Relaxed structures: amorphous Mg0.8Tb0.2O1.1 on 4H-SiC

The learned potential PET-MAD made the insulator by melting and quenching. DFT then relaxed each cell, the stacks only partly.

A periodic stack with two interfaces, and hydrogen caps where the channel is cut (C120H24Mg40O67Si120Tb10), relaxed in r2SCAN:
381
Lattice="9.2284 5.328 0 -9.2284 5.328 0 0 0 43.4843" pbc="T T T"
Si 0.044 0.057 0.004
Si 1.549 2.668 -0.004
Si -1.546 7.98 -0.001
Si -4.647 2.689 0.057
Si 6.161 5.278 0.076
C -0.02 1.814 0.614
C -7.671 4.438 0.601
C -1.54 4.424 0.561
C 4.607 4.421 0.647
C -4.599 4.465 0.612
C 1.541 4.451 0.591
C -6.154 7.096 0.605
C -3.08 7.108 0.617
C 0.002 7.103 0.6
C -1.493 9.768 0.618
C 3.069 7.105 0.655
C 6.105 7.074 0.654
Si -0.004 1.786 2.508
Si -7.684 4.437 2.499
Si -4.611 4.449 2.502
Si -1.538 4.437 2.482
Si 1.537 4.442 2.498
Si 4.61 4.434 2.521
Si -6.151 7.1 2.502
Si -3.079 7.103 2.503
Si 0.001 7.102 2.502
Si 3.073 7.102 2.525
Si 6.143 7.099 2.53
Si -1.525 9.765 2.513
C -1.538 0.888 3.142
C 1.538 0.888 3.142
C -6.152 3.552 3.142
C -3.076 3.552 3.142
C 0 3.552 3.142
C 3.076 3.552 3.142
C 6.152 3.552 3.142
C -4.614 6.216 3.142
C -1.538 6.216 3.142
C 1.538 6.216 3.142
C 4.614 6.216 3.142
C 0 8.88 3.142
Si -1.538 0.888 5.036
Si 1.538 0.888 5.036
Si -6.152 3.552 5.036
Si -3.076 3.552 5.036
Si 0 3.552 5.036
Si 3.076 3.552 5.036
Si 6.152 3.552 5.036
Si -4.614 6.216 5.036
Si -1.538 6.216 5.036
Si 1.538 6.216 5.036
Si 4.614 6.216 5.036
Si 0 8.88 5.036
C -3.076 1.776 5.666
C 0 1.776 5.666
C 3.076 1.776 5.666
C -7.69 4.44 5.666
C -4.614 4.44 5.666
C -1.538 4.44 5.666
C 1.538 4.44 5.666
C 4.614 4.44 5.666
C 7.69 4.44 5.666
C -3.076 7.104 5.666
C 0 7.104 5.666
C 3.076 7.104 5.666
Si -3.076 1.776 7.554
Si 0 1.776 7.554
Si 3.076 1.776 7.554
Si -7.69 4.44 7.554
Si -4.614 4.44 7.554
Si -1.538 4.44 7.554
Si 1.538 4.44 7.554
Si 4.614 4.44 7.554
Si 7.69 4.44 7.554
Si -3.076 7.104 7.554
Si 0 7.104 7.554
Si 3.076 7.104 7.554
C 0 0 8.178
C -4.614 2.664 8.178
C -1.538 2.664 8.178
C 1.538 2.664 8.178
C 4.614 2.664 8.178
C -6.152 5.328 8.178
C -3.076 5.328 8.178
C 0 5.328 8.178
C 3.076 5.328 8.178
C 6.152 5.328 8.178
C -1.538 7.992 8.178
C 1.538 7.992 8.178
Si 0 0 10.071
Si -4.614 2.664 10.071
Si -1.538 2.664 10.071
Si 1.538 2.664 10.071
Si 4.614 2.664 10.071
Si -6.152 5.328 10.071
Si -3.076 5.328 10.071
Si 0 5.328 10.071
Si 3.076 5.328 10.071
Si 6.152 5.328 10.071
Si -1.538 7.992 10.071
Si 1.538 7.992 10.071
C -3.076 1.776 10.702
C 0 1.776 10.702
C 3.076 1.776 10.702
C -7.69 4.44 10.702
C -4.614 4.44 10.702
C -1.538 4.44 10.702
C 1.538 4.44 10.702
C 4.614 4.44 10.702
C 7.69 4.44 10.702
C -3.076 7.104 10.702
C 0 7.104 10.702
C 3.076 7.104 10.702
H -3.076 1.776 11.772
H 0 1.776 11.772
H 3.076 1.776 11.772
H -7.69 4.44 11.772
H -4.614 4.44 11.772
H -1.538 4.44 11.772
H 1.538 4.44 11.772
H 4.614 4.44 11.772
H 7.69 4.44 11.772
H -3.076 7.104 11.772
H 0 7.104 11.772
H 3.076 7.104 11.772
H -3.076 1.776 15.632
H 0 1.776 15.632
H 3.076 1.776 15.632
H -7.69 4.44 15.632
H -4.614 4.44 15.632
H -1.538 4.44 15.632
H 1.538 4.44 15.632
H 4.614 4.44 15.632
H 7.69 4.44 15.632
H -3.076 7.104 15.632
H 0 7.104 15.632
H 3.076 7.104 15.632
C -3.076 1.776 16.702
C 0 1.776 16.702
C 3.076 1.776 16.702
C -7.69 4.44 16.702
C -4.614 4.44 16.702
C -1.538 4.44 16.702
C 1.538 4.44 16.702
C 4.614 4.44 16.702
C 7.69 4.44 16.702
C -3.076 7.104 16.702
C 0 7.104 16.702
C 3.076 7.104 16.702
Si 0 0 17.333
Si -4.614 2.664 17.333
Si -1.538 2.664 17.333
Si 1.538 2.664 17.333
Si 4.614 2.664 17.333
Si -6.152 5.328 17.333
Si -3.076 5.328 17.333
Si 0 5.328 17.333
Si 3.076 5.328 17.333
Si 6.152 5.328 17.333
Si -1.538 7.992 17.333
Si 1.538 7.992 17.333
C 0 0 19.227
C -4.614 2.664 19.227
C -1.538 2.664 19.227
C 1.538 2.664 19.227
C 4.614 2.664 19.227
C -6.152 5.328 19.227
C -3.076 5.328 19.227
C 0 5.328 19.227
C 3.076 5.328 19.227
C 6.152 5.328 19.227
C -1.538 7.992 19.227
C 1.538 7.992 19.227
Si -3.076 1.776 19.85
Si 0 1.776 19.85
Si 3.076 1.776 19.85
Si -7.69 4.44 19.85
Si -4.614 4.44 19.85
Si -1.538 4.44 19.85
Si 1.538 4.44 19.85
Si 4.614 4.44 19.85
Si 7.69 4.44 19.85
Si -3.076 7.104 19.85
Si 0 7.104 19.85
Si 3.076 7.104 19.85
C -3.076 1.776 21.738
C 0 1.776 21.738
C 3.076 1.776 21.738
C -7.69 4.44 21.738
C -4.614 4.44 21.738
C -1.538 4.44 21.738
C 1.538 4.44 21.738
C 4.614 4.44 21.738
C 7.69 4.44 21.738
C -3.076 7.104 21.738
C 0 7.104 21.738
C 3.076 7.104 21.738
Si -1.538 0.888 22.369
Si 1.538 0.888 22.369
Si -6.152 3.552 22.369
Si -3.076 3.552 22.369
Si 0 3.552 22.369
Si 3.076 3.552 22.369
Si 6.152 3.552 22.369
Si -4.614 6.216 22.369
Si -1.538 6.216 22.369
Si 1.538 6.216 22.369
Si 4.614 6.216 22.369
Si 0 8.88 22.369
C -1.538 0.888 24.262
C 1.538 0.888 24.262
C -6.152 3.552 24.262
C -3.076 3.552 24.262
C 0 3.552 24.262
C 3.076 3.552 24.262
C 6.152 3.552 24.262
C -4.614 6.216 24.262
C -1.538 6.216 24.262
C 1.538 6.216 24.262
C 4.614 6.216 24.262
C 0 8.88 24.262
Si 0.002 1.773 24.889
Si -7.689 4.439 24.892
Si -4.613 4.438 24.893
Si -1.538 4.437 24.897
Si 1.537 4.439 24.892
Si 4.616 4.44 24.897
Si 7.689 4.44 24.895
Si -6.151 7.102 24.893
Si -3.075 7.105 24.89
Si -0.001 7.103 24.894
Si 3.075 7.102 24.889
Si 6.153 7.103 24.899
C -3.075 1.775 26.806
C 0.009 1.766 26.78
C -7.684 4.435 26.785
C -4.609 4.434 26.791
C -1.539 4.431 26.801
C 1.532 4.435 26.783
C 4.616 4.442 26.797
C 7.689 4.444 26.79
C -6.147 7.098 26.788
C -3.074 7.107 26.779
C -0.006 7.101 26.79
C 3.071 7.096 26.78
Si -1.518 2.646 27.405
Si 1.543 2.658 27.401
Si -6.144 5.32 27.41
Si -3.076 5.337 27.402
Si -0.002 5.324 27.416
Si 3.066 5.319 27.402
Si 6.155 5.327 27.433
Si -4.61 7.99 27.406
Si -1.542 7.998 27.407
Si 1.534 7.986 27.399
Si 4.601 7.983 27.403
Si 0.007 10.645 27.403
O -1.453 2.597 29.069
O 1.555 2.653 29.051
O -6.122 5.306 29.065
O -0.01 5.327 29.067
O 3.035 5.308 29.053
O 6.16 5.343 29.092
O -3.08 5.391 29.053
O -4.607 7.994 29.056
O -1.551 8.028 29.061
O 1.525 7.983 29.05
O 4.546 7.958 29.061
O 0.024 10.626 29.052
Mg 3.078 3.518 30.134
Mg -7.646 6.187 30.129
Mg 1.506 6.224 30.147
Mg 0.002 8.866 30.149
Mg 0.049 3.524 30.221
Mg 6.133 3.567 30.215
Mg 4.539 6.14 30.176
Mg 7.775 6.153 30.235
Mg -4.619 6.276 30.196
Mg -1.535 6.307 30.173
Mg 3.022 8.855 30.18
Tb -3.027 3.505 30.439
O 0.109 1.681 31.337
O -7.641 4.411 31.348
O 4.519 4.396 31.33
O 3.009 7.054 31.349
O 1.461 4.392 31.39
O 7.734 4.506 31.419
O -1.458 4.639 31.41
O -6.144 7.086 31.364
O -3.063 7.159 31.382
O -0.026 7.186 31.362
O -4.587 4.596 31.486
O 5.902 6.963 31.525
Mg 1.566 2.525 32.48
Mg 2.959 5.213 32.508
Mg -0.048 5.52 32.533
Mg 0.165 10.554 32.479
Mg 1.559 8.027 32.641
Mg 4.555 2.727 32.69
Mg -6.066 5.287 32.694
Mg 6.008 5.342 32.676
Mg -3.091 5.675 32.734
Mg -1.519 8.149 32.709
Mg 4.335 7.58 32.845
O 6.12 3.566 33.571
O -6.082 3.538 33.669
O 2.829 3.464 33.742
O 1.45 6.229 33.652
O 1.405 0.931 33.833
O 0.015 8.915 33.824
O 4.335 5.87 33.863
O -1.487 5.955 33.935
O -4.708 6.331 33.876
O 7.015 6.289 34.585
Mg 2.832 1.839 35.013
Mg 0.39 7.229 35.061
Tb 2.517 5.071 35.311
Tb -0.252 0.675 35.386
Mg -1.231 4.671 35.44
Mg -6.51 3.979 35.453
Tb 5.949 4.494 35.455
Mg -4.006 5.965 35.733
Mg -2.67 2.354 36.138
O -0.733 2.702 36.089
O 0.382 5.451 36.203
O -3.027 4.316 36.279
O -5.934 5.63 36.367
O 1.637 8.064 36.403
O 2.337 3.099 36.529
O -3.491 7.756 36.573
O 4.226 5.103 36.705
O 7.838 4.736 36.786
Tb 0.53 3.747 37.764
Tb 4.086 3.082 37.992
Tb -1.672 8.027 38.015
O -3.105 1.849 38.19
Mg 4.315 6.163 38.248
Mg -6.116 5.394 38.335
Mg 1.68 7.962 38.327
Mg -3.072 4.025 38.386
Mg 7.833 5.995 38.435
O 0.064 1.821 39.097
O -1.337 4.539 39.128
O -4.658 4.55 39.32
O 0.046 7.281 39.266
O -7.505 4.423 39.358
O 7.517 4.371 39.446
O 3.157 7.186 39.414
O 1.671 4.385 39.525
O 4.667 4.617 39.524
O -6.048 7.064 39.461
O -3.059 7.247 39.47
Mg 1.675 0.975 40.595
Mg -5.969 3.603 40.606
Mg 1.714 6.149 40.601
Mg -4.492 6.176 40.616
Mg -1.578 6.171 40.556
Tb -0.273 3.369 40.67
Mg 6.078 3.555 40.702
Tb 5.462 6.66 40.692
Tb 0.002 9.079 40.677
Mg 3.108 3.67 40.773
O -1.864 2.456 41.833
O 1.597 2.667 41.817
O 4.592 2.675 41.808
O -6.103 5.335 41.774
O -3.016 5.441 41.782
O 0.004 5.391 41.764
O 3.139 5.375 41.843
O 1.616 7.937 41.81
O -1.572 7.957 41.826
O 0.21 0.217 41.861
O -4.734 2.733 41.91
O 6.184 5.143 41.933
Si -6.135 5.327 43.43
Si -3.063 5.342 43.405
Si 0.001 5.339 43.437
Si -1.628 2.616 43.468
Si 3.098 5.344 43.48
Si -4.617 7.988 43.462
Si 1.56 7.978 43.47

A periodic stack with two interfaces, and hydrogen caps where the channel is cut (C120H24Mg40O67Si120Tb10), relaxed in r2SCAN:
381
Lattice="9.2284 5.328 0 -9.2284 5.328 0 0 0 43.4643" pbc="T T T"
Si 1.515 2.653 0.035
Si -6.162 5.298 0.007
Si 3.069 5.29 0
Si -4.608 7.978 0.024
C -0.017 1.762 0.63
C -4.616 4.431 0.624
C -1.546 4.439 0.608
C 1.524 4.436 0.631
C 4.613 4.431 0.623
C 7.671 4.433 0.604
C -6.159 7.09 0.621
C -3.077 7.091 0.628
C -0.014 7.098 0.614
C 3.074 7.097 0.573
C 6.15 7.096 0.609
C 1.518 9.757 0.612
Si -0.005 1.771 2.514
Si -4.612 4.438 2.512
Si -1.539 4.44 2.505
Si 1.535 4.44 2.515
Si 4.616 4.439 2.512
Si 7.686 4.439 2.501
Si -6.153 7.1 2.512
Si -3.074 7.1 2.512
Si -0.003 7.103 2.506
Si 3.076 7.103 2.495
Si 6.153 7.101 2.506
Si 1.532 9.765 2.506
C -1.538 0.888 3.142
C 1.538 0.888 3.142
C -6.152 3.552 3.142
C -3.076 3.552 3.142
C 0 3.552 3.142
C 3.076 3.552 3.142
C 6.152 3.552 3.142
C -4.614 6.216 3.142
C -1.538 6.216 3.142
C 1.538 6.216 3.142
C 4.614 6.216 3.142
C 0 8.88 3.142
Si -1.538 0.888 5.036
Si 1.538 0.888 5.036
Si -6.152 3.552 5.036
Si -3.076 3.552 5.036
Si 0 3.552 5.036
Si 3.076 3.552 5.036
Si 6.152 3.552 5.036
Si -4.614 6.216 5.036
Si -1.538 6.216 5.036
Si 1.538 6.216 5.036
Si 4.614 6.216 5.036
Si 0 8.88 5.036
C -3.076 1.776 5.666
C 0 1.776 5.666
C 3.076 1.776 5.666
C -7.69 4.44 5.666
C -4.614 4.44 5.666
C -1.538 4.44 5.666
C 1.538 4.44 5.666
C 4.614 4.44 5.666
C 7.69 4.44 5.666
C -3.076 7.104 5.666
C 0 7.104 5.666
C 3.076 7.104 5.666
Si -3.076 1.776 7.554
Si 0 1.776 7.554
Si 3.076 1.776 7.554
Si -7.69 4.44 7.554
Si -4.614 4.44 7.554
Si -1.538 4.44 7.554
Si 1.538 4.44 7.554
Si 4.614 4.44 7.554
Si 7.69 4.44 7.554
Si -3.076 7.104 7.554
Si 0 7.104 7.554
Si 3.076 7.104 7.554
C 0 0 8.178
C -4.614 2.664 8.178
C -1.538 2.664 8.178
C 1.538 2.664 8.178
C 4.614 2.664 8.178
C -6.152 5.328 8.178
C -3.076 5.328 8.178
C 0 5.328 8.178
C 3.076 5.328 8.178
C 6.152 5.328 8.178
C -1.538 7.992 8.178
C 1.538 7.992 8.178
Si 0 0 10.071
Si -4.614 2.664 10.071
Si -1.538 2.664 10.071
Si 1.538 2.664 10.071
Si 4.614 2.664 10.071
Si -6.152 5.328 10.071
Si -3.076 5.328 10.071
Si 0 5.328 10.071
Si 3.076 5.328 10.071
Si 6.152 5.328 10.071
Si -1.538 7.992 10.071
Si 1.538 7.992 10.071
C -3.076 1.776 10.702
C 0 1.776 10.702
C 3.076 1.776 10.702
C -7.69 4.44 10.702
C -4.614 4.44 10.702
C -1.538 4.44 10.702
C 1.538 4.44 10.702
C 4.614 4.44 10.702
C 7.69 4.44 10.702
C -3.076 7.104 10.702
C 0 7.104 10.702
C 3.076 7.104 10.702
H -3.076 1.776 11.772
H 0 1.776 11.772
H 3.076 1.776 11.772
H -7.69 4.44 11.772
H -4.614 4.44 11.772
H -1.538 4.44 11.772
H 1.538 4.44 11.772
H 4.614 4.44 11.772
H 7.69 4.44 11.772
H -3.076 7.104 11.772
H 0 7.104 11.772
H 3.076 7.104 11.772
H -3.076 1.776 15.632
H 0 1.776 15.632
H 3.076 1.776 15.632
H -7.69 4.44 15.632
H -4.614 4.44 15.632
H -1.538 4.44 15.632
H 1.538 4.44 15.632
H 4.614 4.44 15.632
H 7.69 4.44 15.632
H -3.076 7.104 15.632
H 0 7.104 15.632
H 3.076 7.104 15.632
C -3.076 1.776 16.702
C 0 1.776 16.702
C 3.076 1.776 16.702
C -7.69 4.44 16.702
C -4.614 4.44 16.702
C -1.538 4.44 16.702
C 1.538 4.44 16.702
C 4.614 4.44 16.702
C 7.69 4.44 16.702
C -3.076 7.104 16.702
C 0 7.104 16.702
C 3.076 7.104 16.702
Si 0 0 17.333
Si -4.614 2.664 17.333
Si -1.538 2.664 17.333
Si 1.538 2.664 17.333
Si 4.614 2.664 17.333
Si -6.152 5.328 17.333
Si -3.076 5.328 17.333
Si 0 5.328 17.333
Si 3.076 5.328 17.333
Si 6.152 5.328 17.333
Si -1.538 7.992 17.333
Si 1.538 7.992 17.333
C 0 0 19.227
C -4.614 2.664 19.227
C -1.538 2.664 19.227
C 1.538 2.664 19.227
C 4.614 2.664 19.227
C -6.152 5.328 19.227
C -3.076 5.328 19.227
C 0 5.328 19.227
C 3.076 5.328 19.227
C 6.152 5.328 19.227
C -1.538 7.992 19.227
C 1.538 7.992 19.227
Si -3.076 1.776 19.85
Si 0 1.776 19.85
Si 3.076 1.776 19.85
Si -7.69 4.44 19.85
Si -4.614 4.44 19.85
Si -1.538 4.44 19.85
Si 1.538 4.44 19.85
Si 4.614 4.44 19.85
Si 7.69 4.44 19.85
Si -3.076 7.104 19.85
Si 0 7.104 19.85
Si 3.076 7.104 19.85
C -3.076 1.776 21.738
C 0 1.776 21.738
C 3.076 1.776 21.738
C -7.69 4.44 21.738
C -4.614 4.44 21.738
C -1.538 4.44 21.738
C 1.538 4.44 21.738
C 4.614 4.44 21.738
C 7.69 4.44 21.738
C -3.076 7.104 21.738
C 0 7.104 21.738
C 3.076 7.104 21.738
Si -1.538 0.888 22.368
Si 1.538 0.888 22.368
Si -6.152 3.552 22.368
Si -3.076 3.552 22.368
Si 0 3.552 22.368
Si 3.076 3.552 22.368
Si 6.152 3.552 22.368
Si -4.614 6.216 22.368
Si -1.538 6.216 22.368
Si 1.538 6.216 22.368
Si 4.614 6.216 22.368
Si 0 8.88 22.368
C -1.538 0.888 24.262
C 1.538 0.888 24.262
C -6.152 3.552 24.262
C -3.076 3.552 24.262
C 0 3.552 24.262
C 3.076 3.552 24.262
C 6.152 3.552 24.262
C -4.614 6.216 24.262
C -1.538 6.216 24.262
C 1.538 6.216 24.262
C 4.614 6.216 24.262
C 0 8.88 24.262
Si -3.071 1.779 24.893
Si -0.002 1.773 24.898
Si -4.608 4.444 24.89
Si -1.531 4.439 24.893
Si 1.536 4.439 24.896
Si 4.619 4.448 24.893
Si -6.152 7.1 24.884
Si -3.073 7.105 24.905
Si 0.004 7.099 24.904
Si 3.075 7.102 24.894
Si -1.533 9.765 24.893
Si 1.537 9.764 24.899
C -3.058 1.79 26.784
C 0.005 1.769 26.797
C -1.51 4.438 26.787
C 1.541 4.431 26.796
C -4.587 4.45 26.789
C 4.636 4.469 26.784
C -6.141 7.096 26.764
C -3.062 7.113 26.817
C 0.014 7.09 26.8
C 3.079 7.102 26.791
C -1.513 9.764 26.774
C 1.547 9.758 26.795
Si 1.555 2.643 27.386
Si -4.608 2.668 27.37
Si -1.521 2.67 27.428
Si 4.611 2.697 27.38
Si -6.142 5.32 27.393
Si -3.027 5.327 27.402
Si 0.012 5.321 27.449
Si 3.076 5.321 27.402
Si 6.206 5.337 27.408
Si -1.509 8.006 27.439
Si 1.541 7.981 27.439
Si 0.01 10.646 27.425
O 1.561 2.604 29.037
O -4.633 2.706 29.025
O 4.492 2.769 28.998
O -6.146 5.284 29.047
O 6.327 5.435 29.03
O -1.505 2.724 29.097
O -9.203 5.314 29.077
O -2.911 5.29 29.076
O 0.002 5.284 29.139
O 3.008 5.293 29.058
O -1.4 8.01 29.06
O 1.542 7.957 29.092
Mg 0.141 3.417 30.107
Mg -3.141 3.494 30.07
Mg 3.009 3.515 30.195
Mg -7.716 6.122 30.166
Mg -1.352 6.46 30.173
Mg 3.054 8.853 30.184
Mg 7.773 6.141 30.322
Mg 1.558 6.183 30.288
Tb -4.485 6.393 30.319
Mg 0.006 8.908 30.254
Tb 4.719 6.116 30.357
O 2.905 1.705 31.329
O -0.026 1.766 31.378
O -2.927 1.987 31.434
O 4.426 4.263 31.448
O -4.502 4.408 31.371
O 1.525 4.365 31.442
O 3.07 7.131 31.388
O 1.598 9.716 31.4
O -2.724 6.918 31.566
O 0.129 7.017 31.556
O -1.309 9.719 31.567
Mg 6.16 3.581 31.813
Mg 1.454 2.446 32.525
Mg -6.139 5.33 32.585
Mg 1.733 8.012 32.631
Mg -4.295 2.861 32.8
Mg 0.04 10.557 32.865
Mg 0.268 5.395 32.983
Mg -3.053 5.485 32.969
Mg -1.466 2.403 33.052
Mg -1.235 7.891 33.152
Tb 3.304 4.845 33.273
O 0.151 3.533 33.637
O -5.985 3.519 33.673
O -2.771 3.709 33.75
O -7.612 6.178 33.743
O -3.021 8.798 33.799
O -4.703 5.961 33.896
O -1.323 6.108 33.974
O 1.766 6.365 34.022
O -1.225 0.83 34.223
O 4.729 6.269 34.169
O 0.161 8.931 34.199
O 3.109 3.21 34.644
Mg 6.331 5.252 34.66
Mg 3.362 7.362 34.946
Tb -4.193 7.47 35.21
Mg -1.915 4.705 35.296
Mg 0.731 7.453 35.331
Tb -6.506 5.001 35.36
Tb 0.935 2.689 35.472
Mg 8.76 5.074 35.675
O 2.405 8.308 36.305
O 1.047 0.699 36.541
O -1.004 3.514 36.633
O 6.965 4.557 36.608
O -2.547 6.152 36.701
O -5.256 6.108 36.77
O 0.167 7.162 37.106
O 1.82 3.88 37.18
Tb -0.035 5.1 37.938
Tb -1.699 7.906 37.933
Mg -3.797 5.361 38.063
Mg 1.522 8.298 38.114
Tb 2.548 1.748 38.177
Mg -1.616 2.707 38.391
Mg 2.964 4.864 38.402
Mg 6.238 5.257 38.374
O 4.521 5.84 39.16
O -3.115 3.696 39.332
O -1.731 1.018 39.42
O 1.556 5.976 39.364
O -0.032 8.768 39.434
O 2.889 8.925 39.445
O -1.529 6.23 39.481
O -2.983 8.918 39.499
O -0.185 3.547 39.562
O -4.707 6.265 39.559
O 3.044 3.415 39.674
O 1.523 0.931 39.771
Tb 3.138 7.076 40.476
Mg -0.021 1.767 40.649
Mg -7.769 4.485 40.597
Mg -4.694 4.502 40.555
Mg -3.134 7.083 40.642
Mg -2.988 1.837 40.737
Mg 1.452 4.291 40.726
Mg 4.639 4.261 40.65
Mg -1.617 4.502 40.678
Mg -0.09 7.104 40.674
Mg -1.496 9.743 40.65
Mg -6.158 7.059 40.914
O -4.513 2.705 41.783
O -1.54 2.682 41.81
O 3.071 5.202 41.818
O -6.157 5.251 41.836
O -3.105 5.331 41.794
O -0.005 5.337 41.795
O 6.106 5.349 41.768
O 9.156 5.318 41.793
O -4.58 7.956 41.846
O -1.576 7.982 41.798
O 1.455 7.98 41.79
O 1.482 2.644 41.868
Si -3.088 5.325 43.442
Si -0.009 5.326 43.448
Si 6.137 5.322 43.43
Si 9.204 5.319 43.443
Si -1.555 7.984 43.446
Si 1.51 7.984 43.445
Si -4.597 2.67 43.455
Si -1.539 2.664 43.459
